Relaxed surfaces of CdAs2 (P21/c)

Miller indices refer to the conventional cell with roughly a = 9.8 Å, b = 8.2 Å, c = 8.2 Å, beta = 102.0°. A slab's termination, or an adsorbate's site, needn't be the most stable one. Unless it was free, the lattice is the bulk crystal's, which may come from another functional.

A (110) slab (32 As and 16 Cd atoms), relaxed in r2SCAN+rVV10:
48
Lattice="8.3913 0 0 2.0981 12.5536 0 0 0 24.5506" pbc="T T F"
As 7.39 3.267 7.07
As 9.247 8.07 7.472
As 5.423 8.323 7.477
As 5.429 1.971 7.68
Cd 3.136 3.255 7.81
Cd 3.154 11.889 7.781
Cd 7.46 11.94 7.782
As 0.866 1.933 7.87
As 9.478 10.402 8.026
As 5.316 10.615 8.273
Cd 3.174 7.698 8.828
As 7.297 7.589 8.869
Cd 7.302 4.971 9.124
As 3.207 5.122 9.652
As 5.181 1.88 10.126
As 0.956 2.049 10.313
As 9.529 10.665 10.483
As 5.22 4.234 10.735
As 1.101 4.435 10.71
As 5.156 10.635 10.712
Cd 7.388 9.089 11.043
As 3.113 9.338 11.004
Cd 3.042 0.709 11.144
Cd 7.261 0.707 11.199
Cd 1.13 4.367 13.352
Cd 5.35 4.365 13.406
As 7.377 8.29 13.547
Cd 3.101 8.538 13.507
As 7.29 0.639 13.841
As 3.171 0.84 13.815
As 5.333 6.992 13.838
As 9.352 6.963 14.067
As 7.435 3.025 14.237
As 3.21 3.194 14.424
As 7.282 12.505 14.899
Cd 1.09 0.102 15.427
Cd 7.316 9.929 15.722
As 3.193 10.038 15.682
As 5.173 7.012 16.278
As 9.403 7.225 16.524
Cd 5.255 1.819 16.741
As 7.525 3.14 16.681
Cd 3.029 5.688 16.768
Cd 7.335 5.739 16.769
As 2.963 3.103 16.87
As 5.066 9.304 17.074
As 9.633 9.558 17.079
As 1.001 1.806 17.48

A (010) slab (32 As and 16 Cd atoms), relaxed in r2SCAN+rVV10:
48
Lattice="8.3913 0 0 2.0981 9.6903 0 0 0 30.2066" pbc="T T F"
As 9.137 7.252 6.89
As 5.508 7.481 7.087
As 7.256 5.827 7.521
Cd 3.146 6.447 7.69
As 9.472 8.736 8.795
As 5.343 8.737 9.179
Cd 1.059 0.335 9.587
Cd 5.383 0.41 9.626
Cd 7.374 5.823 10.129
As 3.096 6.032 10.441
As 9.497 7.376 10.871
As 5.163 7.183 11.057
As 5.325 2.457 11.208
As 0.993 2.294 11.316
As 7.395 3.656 11.675
Cd 3.111 3.877 11.932
As 5.19 0.843 13.022
Cd 5.181 8.964 13.027
Cd 9.378 8.958 13.042
As 0.997 0.828 13.256
Cd 7.314 3.781 14.324
As 3.187 3.623 14.575
As 5.175 2.272 14.983
As 1.133 2.404 15.089
As 9.357 7.286 15.118
As 5.314 7.419 15.223
As 7.303 6.067 15.632
Cd 3.176 5.909 15.882
As 9.492 8.862 16.95
Cd 1.111 0.732 17.165
Cd 5.309 0.727 17.18
As 5.299 8.847 17.185
Cd 7.379 5.813 18.274
As 3.094 6.034 18.532
As 9.497 7.396 18.891
As 5.164 7.234 18.999
As 5.326 2.507 19.15
As 0.992 2.314 19.336
As 7.394 3.659 19.765
Cd 3.115 3.867 20.077
Cd 5.107 9.28 20.58
Cd 9.43 9.355 20.619
As 5.147 0.954 21.028
As 1.017 0.954 21.411
Cd 7.343 3.243 22.517
As 3.234 3.864 22.686
As 4.982 2.209 23.12
As 1.353 2.439 23.316
